Relaxed surfaces of Ge5P6 (C2/m)

Miller indices refer to the conventional cell with roughly a = 18.8 Å, b = 3.6 Å, c = 17.6 Å, beta = 111.3°. A slab's termination, or an adsorbate's site, needn't be the most stable one. Unless it was free, the lattice is the bulk crystal's, which may come from another functional.

A (201) slab (20 Ge and 24 P atoms), relaxed in r2SCAN:
44
Lattice="3.5885 0 0 1.7942 22.6459 0 0 0 25.0587" pbc="T T F"
Ge 3.587 0.456 6.774
P 1.793 1.947 6.916
P 3.588 8.95 7.577
P 1.794 5.369 7.984
P 1.794 15.673 8.163
Ge 1.794 7.671 8.327
P 1.794 19.358 8.348
P 3.588 12.473 8.437
Ge 1.794 21.676 8.848
Ge 1.793 1.854 9.278
Ge 1.794 13.628 9.367
Ge 3.588 16.521 9.388
Ge 3.588 5.064 9.481
Ge 3.588 10.387 9.522
P 3.588 18.856 9.738
P 3.588 22.318 10.198
P 3.588 2.881 10.36
Ge 1.794 7.782 10.725
P 1.794 10.105 11.028
P 3.588 6.476 11.453
Ge 3.589 15.433 11.603
P 1.794 13.936 11.708
P 1.794 18.516 13.35
Ge 3.588 17.02 13.456
P 1.795 3.33 13.605
P 1.795 22.347 14.031
Ge 3.589 2.025 14.334
P 1.795 6.925 14.699
P 3.589 10.134 14.861
P 3.589 13.596 15.321
Ge 3.589 22.065 15.537
Ge 1.795 4.742 15.578
Ge 3.589 15.931 15.67
Ge 1.794 18.824 15.692
Ge 3.589 7.953 15.781
Ge 1.795 10.777 16.21
P 3.589 19.98 16.621
Ge 3.589 2.136 16.732
P 1.795 13.094 16.711
P 1.794 16.779 16.895
P 3.589 4.437 17.074
P 1.795 0.857 17.481
P 3.59 7.86 18.142
Ge 1.795 9.351 18.285

A (401) slab (30 Ge and 36 P atoms), relaxed in r2SCAN with the first 30 atoms held:
66
Lattice="3.5885 0 0 1.7942 39.4278 0 0 0 26.5449" pbc="T T F"
P 1.794 22.894 10.739
P 3.588 16.04 11.049
P 3.588 19.7 11.3
P 1.794 33.027 11.289
P 1.794 36.687 11.54
P 3.588 29.833 11.85
Ge 3.588 23.842 11.896
P 1.794 8.956 11.974
Ge 1.794 14.916 12.022
P 3.588 26.205 12.017
P 1.794 12.588 12.145
Ge 1.794 20.948 12.098
Ge 3.588 7.477 12.186
Ge 3.588 17.808 12.702
Ge 3.588 12.592 13.675
P 1.794 17.813 14.233
Ge 3.588 22.924 14.192
Ge 1.794 9.452 14.28
P 3.588 4.195 14.36
Ge 1.794 15.484 14.355
P 1.794 21.444 14.403
P 3.588 0.568 14.527
Ge 3.588 6.558 14.481
P 3.588 33.141 14.837
P 3.588 10.7 15.078
P 3.588 36.801 15.088
P 3.588 14.36 15.329
P 1.794 7.506 15.639
P 1.794 3.878 15.806
P 1.794 26.057 15.763
P 1.794 5.746 6.88
P 1.794 38.377 7.279
P 3.588 2.601 7.511
Ge 3.588 6.707 8.02
P 3.588 31.345 8.159
Ge 1.794 3.863 8.307
Ge 1.794 29.858 8.323
Ge 3.588 37.255 8.25
P 3.588 34.925 8.365
Ge 3.588 0.726 8.929
Ge 1.794 34.922 9.894
Ge 3.588 5.839 10.381
P 1.794 0.724 10.462
Ge 3.588 31.769 10.48
P 1.794 4.368 10.621
P 1.794 26.542 10.577
Ge 3.588 37.822 10.583
Ge 1.794 28.918 10.664
Ge 1.794 1.497 15.708
Ge 1.794 32.014 15.804
P 1.794 29.683 15.933
Ge 1.794 38.063 15.9
Ge 3.588 24.578 15.963
Ge 3.588 34.913 16.486
Ge 3.588 29.697 17.464
Ge 1.794 0.546 18.044
P 1.794 34.914 18.016
Ge 1.794 26.558 18.068
Ge 1.794 32.587 18.134
P 1.794 38.487 18.221
P 3.588 21.338 18.325
Ge 3.588 23.694 18.268
P 3.588 27.804 18.871
P 3.588 31.465 19.11
P 1.794 20.469 19.261
P 1.794 24.611 19.434

A (100) slab (20 Ge and 24 P atoms), relaxed in r2SCAN with the first 24 atoms held:
44
Lattice="3.5885 0 0 0 17.5157 0 0 0 31.4891" pbc="T T F"
Ge 1.794 13.052 11.263
P 0 2.518 11.5
P 0 11.654 11.789
P 0 16.451 12.12
P 0 8.071 12.408
Ge 1.794 15.053 12.646
Ge 1.794 2.854 12.993
Ge 0 5.824 13.032
P 1.794 4.937 14.225
Ge 0 17.435 14.263
P 1.794 1.31 14.772
Ge 1.794 14.652 15.086
P 1.794 12.319 15.478
P 0 15.828 16.011
P 1.794 8.814 16.427
P 0 12.323 16.959
Ge 0 9.99 17.351
P 0 5.817 17.665
P 0 2.189 18.212
Ge 1.794 7.208 18.174
Ge 1.794 1.303 19.405
Ge 0 4.273 19.444
Ge 0 9.589 19.792
P 1.794 16.571 20.029
P 0 16.312 7.128
P 0 12.267 7.892
P 1.794 15.712 8.262
Ge 1.794 13.422 8.823
P 1.794 9.274 9.133
Ge 0 10.665 9.647
P 1.794 5.649 9.684
Ge 0 4.766 10.88
Ge 1.794 7.732 10.914
P 1.794 8.188 20.308
P 1.794 12.957 20.642
P 1.794 4.601 20.935
Ge 0 11.576 21.207
Ge 0 16.894 21.525
Ge 1.794 2.353 21.56
P 0 1.471 22.754
Ge 1.794 13.953 22.793
P 0 15.357 23.302
Ge 0 11.223 23.699
P 1.794 12.423 24.589

A (101) slab (30 Ge and 36 P atoms), relaxed in r2SCAN with the first 35 atoms held:
66
Lattice="3.5885 0 0 0 29.8048 0 0 0 30.9274" pbc="T T F"
Ge 1.794 11.229 11.447
P 1.794 8.945 12.022
P 1.794 18.705 11.962
Ge 1.794 16.422 12.537
P 0 21.872 12.662
Ge 0 29.152 13.131
Ge 0 13.643 13.179
Ge 0 19.555 13.176
P 1.794 0.795 13.5
P 1.794 12.232 13.65
P 0 25.29 13.89
P 0 15.842 13.953
Ge 1.794 22.307 14.093
Ge 0 27.428 14.903
P 1.794 4.088 15.043
P 1.794 24.445 15.106
P 0 7.698 15.346
P 0 19.135 15.496
Ge 1.794 0.375 15.821
Ge 1.794 6.287 15.818
Ge 1.794 20.583 15.865
P 1.794 27.863 16.335
Ge 0 3.509 16.459
P 0 1.225 17.034
P 0 10.985 16.974
Ge 0 8.701 17.549
P 1.794 14.152 17.674
Ge 1.794 21.432 18.143
Ge 1.794 5.922 18.191
Ge 1.794 11.834 18.188
P 0 22.88 18.512
P 0 4.512 18.662
P 1.794 17.569 18.902
P 1.794 8.122 18.965
Ge 0 14.587 19.105
P 0 26.24 7.148
P 1.794 29.65 7.709
Ge 1.794 7.137 8.124
Ge 1.794 27.3 8.111
P 0 8.584 8.49
P 1.794 3.221 8.926
Ge 0 0.241 9.136
Ge 1.794 5.366 9.912
P 0 11.805 10.032
P 0 2.388 10.146
P 1.794 15.413 10.338
P 1.794 26.846 10.479
Ge 0 8.085 10.804
Ge 0 14.004 10.807
Ge 0 28.277 10.854
P 0 5.78 11.348
Ge 1.794 19.708 19.91
P 0 26.129 19.961
P 0 16.723 20.114
P 1.794 29.742 20.14
P 1.794 11.359 20.503
Ge 0 28.36 20.641
Ge 0 22.452 20.831
Ge 0 12.803 20.891
P 0 20.139 21.342
Ge 1.794 25.586 21.392
P 1.794 23.319 22.04
Ge 1.794 0.947 22.394
Ge 0 28.066 23.034
P 1.794 26.661 23.552
P 0 0.446 23.832
